Relaxed surfaces of SrPd2Al2 (I4/mmm)

Miller indices refer to the conventional cell with roughly a = 4.4 Å, c = 10.4 Å. A slab's termination, or an adsorbate's site, needn't be the most stable one. Unless it was free, the lattice is the bulk crystal's, which may come from another functional.

A (001) slab (12 Al, 12 Pd and 6 Sr atoms), relaxed in r2SCAN:
30
Lattice="4.5235 0 0 0 9.0471 0 0 0 30.4787" pbc="T T F"
Sr 0 0 7.955
Al 2.262 2.313 9.213
Al 2.262 6.742 9.212
Pd 2.262 0.002 10.166
Pd 0 2.24 10.207
Pd 2.262 4.528 10.24
Pd 0 6.808 10.209
Al 0 4.523 11.278
Al 0 0.001 11.365
Sr 2.262 2.266 12.732
Sr 2.262 6.782 12.73
Al 0 0 14.16
Al 0 4.524 14.157
Pd 2.262 0.002 15.236
Pd 0 2.264 15.243
Pd 2.262 4.521 15.236
Pd 0 6.783 15.243
Al 2.262 2.262 16.322
Al 2.262 6.785 16.318
Sr 0 0.004 17.748
Sr 0 4.52 17.747
Al 2.262 6.784 19.114
Al 2.262 2.262 19.201
Pd 0 2.257 20.238
Pd 2.262 4.545 20.271
Pd 0 6.783 20.313
Pd 2.262 9.024 20.27
Al 0 0.043 21.267
Al 0 4.472 21.266
Sr 2.262 6.786 22.524

A (001) slab (6 Al, 6 Pd and 3 Sr atoms), relaxed in r2SCAN with the first 5 atoms held:
15
Lattice="4.5235 0 0 0 4.5235 0 0 0 29.051" pbc="T T F"
Sr 2.262 2.262 12.726
Al 0 0 14.154
Pd 2.262 0 15.239
Pd 0 2.262 15.239
Al 2.262 2.262 16.325
Sr 0 0 7.891
Al 2.262 2.262 9.133
Pd 2.262 0 10.194
Pd 0 2.262 10.194
Al 0 0 11.327
Sr 0 0 17.777
Al 2.262 2.262 19.19
Pd 2.262 0 20.282
Pd 0 2.262 20.282
Al 0 0 21.263

A (103) slab (12 Al, 12 Pd and 6 Sr atoms), relaxed in r2SCAN:
30
Lattice="4.5235 0 0 -2.2618 8.4441 0 0 0 30.2091" pbc="T T F"
Pd 2.262 1.443 8.032
Al 0 7.486 8.245
Sr 2.262 4.767 8.398
Al 0 2.14 8.64
Pd 2.262 8.08 9.024
Pd 0 6.287 10.385
Al 0 3.837 10.893
Sr 2.262 1.183 11.091
Al 2.262 6.983 11.277
Pd 2.262 4.527 11.742
Pd 0 2.662 13.093
Al 0 0.201 13.575
Sr 0 5.995 13.757
Al 2.262 3.34 13.961
Pd 2.262 0.866 14.425
Pd 2.262 7.467 15.784
Al 2.262 4.993 16.248
Sr 0 2.337 16.452
Al 0 8.131 16.634
Pd 0 5.67 17.116
Pd 2.262 3.805 18.467
Al 2.262 1.349 18.932
Sr 2.262 7.149 19.118
Al 0 4.495 19.316
Pd 0 2.046 19.824
Pd 2.262 0.252 21.186
Al 0 6.192 21.569
Sr 2.262 3.565 21.811
Al 0 0.846 21.964
Pd 2.262 6.889 22.177

A (105) slab (24 Al, 24 Pd and 12 Sr atoms), relaxed in r2SCAN:
60
Lattice="9.0471 0 0 -2.2618 12.3755 0 0 0 26.4233" pbc="T T F"
Sr -0.006 0.078 7.824
Al 2.291 2.596 8.131
Al 6.743 2.595 8.136
Pd 2.253 4.973 8.507
Pd 6.782 4.973 8.514
Pd -0.006 2.996 9.021
Pd 4.516 2.994 9.091
Al -0.004 5.521 9.266
Al 4.516 5.498 9.27
Sr 2.265 8.138 9.544
Sr 6.778 8.123 9.579
Al 0.011 10.868 9.906
Al 4.51 10.863 9.914
Pd 2.254 0.972 9.975
Pd 6.786 0.967 9.977
Pd 2.259 11.321 10.802
Pd 6.786 11.319 10.79
Al 4.52 1.429 11.025
Al -0.003 1.459 11.031
Sr 2.255 4.04 11.425
Sr 6.783 4.038 11.427
Al 0 6.736 11.788
Al 4.517 6.729 11.797
Pd -0.003 9.246 11.769
Pd 4.529 9.24 11.777
Pd 2.255 7.25 12.757
Pd 6.785 7.235 12.762
Al 2.263 9.775 12.767
Al 6.787 9.761 12.791
Sr -0.009 12.349 13.211
Sr 4.533 12.351 13.213
Al -0.002 2.563 13.633
Al 4.522 2.55 13.656
Pd 0 5.089 13.661
Pd 4.53 5.075 13.666
Pd 2.257 3.085 14.646
Al 2.269 5.596 14.626
Al 6.785 5.588 14.635
Pd 6.788 3.079 14.654
Sr 0.002 8.287 14.996
Sr 4.53 8.285 14.998
Al 2.265 10.895 15.399
Al 6.788 10.866 15.392
Pd -0.001 1.006 15.633
Pd 4.526 1.003 15.621
Pd 0 11.357 16.446
Pd 4.531 11.352 16.448
Al 2.276 1.462 16.509
Al 6.774 1.457 16.517
Sr 0.008 4.202 16.844
Sr 4.52 4.186 16.879
Al 2.269 6.827 17.153
Al 6.789 6.803 17.157
Pd 2.269 9.33 17.332
Pd 6.792 9.328 17.402
Pd 0.003 7.352 17.91
Pd 4.533 7.351 17.916
Al 0.043 9.729 18.287
Al 4.494 9.728 18.292
Sr 6.791 12.247 18.599
